Relaxed surfaces of Cu2ZrSe3 (C2/m)

Miller indices refer to the conventional cell with roughly a = 19.3 Å, b = 3.9 Å, c = 6.9 Å, beta = 97.1°. A slab's termination, or an adsorbate's site, needn't be the most stable one. Unless it was free, the lattice is the bulk crystal's, which may come from another functional.

A (20-1) slab with OH added as an adsorbate (16 Cu, 1 H, 1 O, 24 Se and 8 Zr atoms), relaxed in r2SCAN with the first 30 atoms held:
50
Lattice="7.7567 0 0 1.9392 11.1121 0 0 0 24.8577" pbc="T T F"
Se 1.939 6.886 6.264
Se 5.818 6.886 6.264
Se 1.939 3.183 6.595
Se 5.818 3.183 6.595
Zr 3.878 5.166 6.901
Zr 7.757 5.166 6.901
Se 3.878 10.169 7.085
Se 7.757 10.169 7.085
Cu 1.939 8.89 7.782
Cu 5.818 8.89 7.782
Cu 1.939 1.278 8.017
Cu 5.818 1.278 8.017
Cu 3.878 2.904 8.419
Cu 7.757 2.904 8.419
Cu 1.939 6.42 8.69
Cu 5.818 6.42 8.69
Se 3.878 5.147 9.41
Se 7.757 5.147 9.41
Zr 3.878 10.075 9.654
Zr 7.757 10.075 9.654
Se 3.878 1.023 9.845
Se 7.757 1.023 9.845
Se 1.939 8.351 10.187
Se 5.818 8.351 10.187
Se 1.939 3.384 12.17
Se 5.818 3.384 12.17
Se 3.878 10.712 12.512
Se 7.757 10.712 12.512
Zr 3.878 1.66 12.704
Zr 7.757 1.66 12.704
Se 7.757 6.577 12.956
Se 3.879 6.635 13.113
Cu 1.959 5.337 13.696
Cu 5.799 5.337 13.696
Cu 7.752 8.838 13.978
Cu 3.883 8.807 14.131
Cu 1.954 10.466 14.263
Cu 5.806 10.48 14.277
Cu 1.933 2.853 14.578
Cu 5.824 2.855 14.579
Se 3.878 1.572 15.273
Se 7.757 1.553 15.269
Zr 7.757 6.585 15.483
Se 1.844 8.636 15.748
Se 5.913 8.637 15.747
Zr 3.879 6.579 15.893
Se 1.883 4.799 16.106
Se 5.874 4.8 16.108
O 3.875 7.133 17.734
H 3.853 7.844 18.375

A (20-1) slab (16 Cu, 24 Se and 8 Zr atoms), relaxed in r2SCAN with the first 30 atoms held:
48
Lattice="7.7567 0 0 1.9392 11.1121 0 0 0 24.8577" pbc="T T F"
Se 1.939 6.886 6.264
Se 5.818 6.886 6.264
Se 1.939 3.183 6.595
Se 5.818 3.183 6.595
Zr 3.878 5.166 6.901
Zr 7.757 5.166 6.901
Se 3.878 10.169 7.085
Se 7.757 10.169 7.085
Cu 1.939 8.89 7.782
Cu 5.818 8.89 7.782
Cu 1.939 1.278 8.017
Cu 5.818 1.278 8.017
Cu 3.878 2.904 8.419
Cu 7.757 2.904 8.419
Cu 1.939 6.42 8.69
Cu 5.818 6.42 8.69
Se 3.878 5.147 9.41
Se 7.757 5.147 9.41
Zr 3.878 10.075 9.654
Zr 7.757 10.075 9.654
Se 3.878 1.023 9.845
Se 7.757 1.023 9.845
Se 1.939 8.351 10.187
Se 5.818 8.351 10.187
Se 1.939 3.384 12.17
Se 5.818 3.384 12.17
Se 3.878 10.712 12.512
Se 7.757 10.712 12.512
Zr 3.878 1.66 12.704
Zr 7.757 1.66 12.704
Se 3.878 6.586 12.948
Se 7.757 6.586 12.949
Cu 1.939 5.315 13.668
Cu 5.817 5.315 13.668
Cu 3.881 8.831 13.94
Cu 7.757 8.832 13.941
Cu 1.941 10.456 14.337
Cu 5.817 10.457 14.338
Cu 1.939 2.845 14.576
Cu 5.818 2.845 14.576
Se 3.878 1.566 15.272
Se 7.757 1.565 15.272
Zr 3.878 6.571 15.457
Zr 7.757 6.571 15.456
Se 1.939 8.552 15.762
Se 5.818 8.553 15.762
Se 1.939 4.85 16.094
Se 5.817 4.85 16.094

A (20-1) slab with SH added as an adsorbate (16 Cu, 1 H, 1 S, 24 Se and 8 Zr atoms), relaxed in r2SCAN with the first 30 atoms held:
50
Lattice="7.7567 0 0 1.9392 11.1121 0 0 0 24.8577" pbc="T T F"
Se 1.939 6.886 6.264
Se 5.818 6.886 6.264
Se 1.939 3.183 6.595
Se 5.818 3.183 6.595
Zr 3.878 5.166 6.901
Zr 7.757 5.166 6.901
Se 3.878 10.169 7.085
Se 7.757 10.169 7.085
Cu 1.939 8.89 7.782
Cu 5.818 8.89 7.782
Cu 1.939 1.278 8.017
Cu 5.818 1.278 8.017
Cu 3.878 2.904 8.419
Cu 7.757 2.904 8.419
Cu 1.939 6.42 8.69
Cu 5.818 6.42 8.69
Se 3.878 5.147 9.41
Se 7.757 5.147 9.41
Zr 3.878 10.075 9.654
Zr 7.757 10.075 9.654
Se 3.878 1.023 9.845
Se 7.757 1.023 9.845
Se 1.939 8.351 10.187
Se 5.818 8.351 10.187
Se 1.939 3.384 12.17
Se 5.818 3.384 12.17
Se 3.878 10.712 12.512
Se 7.757 10.712 12.512
Zr 3.878 1.66 12.704
Zr 7.757 1.66 12.704
Se 3.88 6.567 12.972
Se 7.758 6.647 13.073
Cu 1.904 5.337 13.708
Cu 5.859 5.338 13.706
Cu 3.873 8.832 13.977
Cu 7.761 8.816 14.124
Cu 1.932 10.472 14.278
Cu 5.825 10.463 14.264
Cu 1.944 2.85 14.581
Cu 5.813 2.847 14.579
Se 3.879 1.55 15.269
Se 7.756 1.565 15.273
Zr 3.88 6.581 15.495
Se 5.733 8.628 15.747
Zr 7.756 6.555 15.794
Se 2.027 8.628 15.751
Se 1.991 4.795 16.108
Se 5.769 4.792 16.103
S 7.752 7.092 18.239
H 7.758 8.432 18.184

A (20-1) slab with OH added as an adsorbate (16 Cu, 1 H, 1 O, 24 Se and 8 Zr atoms), relaxed in HSE06+D4 with the first 30 atoms held:
50
Lattice="7.7567 0 0 1.9392 11.1121 0 0 0 24.8577" pbc="T T F"
Se 1.939 6.886 6.264
Se 5.818 6.886 6.264
Se 1.939 3.183 6.595
Se 5.818 3.183 6.595
Zr 3.878 5.166 6.901
Zr 7.757 5.166 6.901
Se 3.878 10.169 7.085
Se 7.757 10.169 7.085
Cu 1.939 8.89 7.782
Cu 5.818 8.89 7.782
Cu 1.939 1.278 8.017
Cu 5.818 1.278 8.017
Cu 3.878 2.904 8.419
Cu 7.757 2.904 8.419
Cu 1.939 6.42 8.69
Cu 5.818 6.42 8.69
Se 3.878 5.147 9.41
Se 7.757 5.147 9.41
Zr 3.878 10.075 9.654
Zr 7.757 10.075 9.654
Se 3.878 1.023 9.845
Se 7.757 1.023 9.845
Se 1.939 8.351 10.187
Se 5.818 8.351 10.187
Se 1.939 3.384 12.17
Se 5.818 3.384 12.17
Se 3.878 10.712 12.512
Se 7.757 10.712 12.512
Zr 3.878 1.66 12.704
Zr 7.757 1.66 12.704
Se 7.755 6.557 12.888
Se 3.878 6.643 13.037
Cu 1.971 5.347 13.637
Cu 5.783 5.347 13.64
Cu 7.752 8.782 13.876
Cu 3.887 8.785 14.048
Cu 1.937 10.446 14.224
Cu 5.824 10.459 14.241
Cu 1.934 2.827 14.558
Cu 5.823 2.83 14.56
Se 7.756 1.533 15.236
Se 3.878 1.55 15.241
Zr 7.757 6.566 15.42
Se 1.833 8.583 15.683
Se 5.924 8.586 15.687
Zr 3.875 6.586 15.843
Se 1.88 4.807 16.048
Se 5.874 4.811 16.05
O 3.877 7.121 17.667
H 3.881 7.788 18.35

A (20-1) slab with SH added as an adsorbate (16 Cu, 1 H, 1 S, 24 Se and 8 Zr atoms), relaxed in HSE06+D4 with the first 30 atoms held:
50
Lattice="7.7567 0 0 1.9392 11.1121 0 0 0 24.8577" pbc="T T F"
Se 1.939 6.886 6.264
Se 5.818 6.886 6.264
Se 1.939 3.183 6.595
Se 5.818 3.183 6.595
Zr 3.878 5.166 6.901
Zr 7.757 5.166 6.901
Se 3.878 10.169 7.085
Se 7.757 10.169 7.085
Cu 1.939 8.89 7.782
Cu 5.818 8.89 7.782
Cu 1.939 1.278 8.017
Cu 5.818 1.278 8.017
Cu 3.878 2.904 8.419
Cu 7.757 2.904 8.419
Cu 1.939 6.42 8.69
Cu 5.818 6.42 8.69
Se 3.878 5.147 9.41
Se 7.757 5.147 9.41
Zr 3.878 10.075 9.654
Zr 7.757 10.075 9.654
Se 3.878 1.023 9.845
Se 7.757 1.023 9.845
Se 1.939 8.351 10.187
Se 5.818 8.351 10.187
Se 1.939 3.384 12.17
Se 5.818 3.384 12.17
Se 3.878 10.712 12.512
Se 7.757 10.712 12.512
Zr 3.878 1.66 12.704
Zr 7.757 1.66 12.704
Se 3.878 6.549 12.903
Se 7.756 6.652 12.991
Cu 1.888 5.348 13.643
Cu 5.868 5.348 13.642
Cu 3.875 8.777 13.872
Cu 7.76 8.798 14.045
Cu 1.949 10.456 14.242
Cu 5.807 10.451 14.235
Cu 1.942 2.822 14.561
Cu 5.815 2.821 14.56
Se 3.879 1.536 15.239
Se 7.757 1.544 15.241
Zr 3.878 6.566 15.42
Zr 7.756 6.54 15.685
Se 2.043 8.58 15.681
Se 5.713 8.579 15.68
Se 1.991 4.808 16.043
Se 5.765 4.807 16.042
H 7.757 8.476 18.007
S 7.756 7.137 18.098
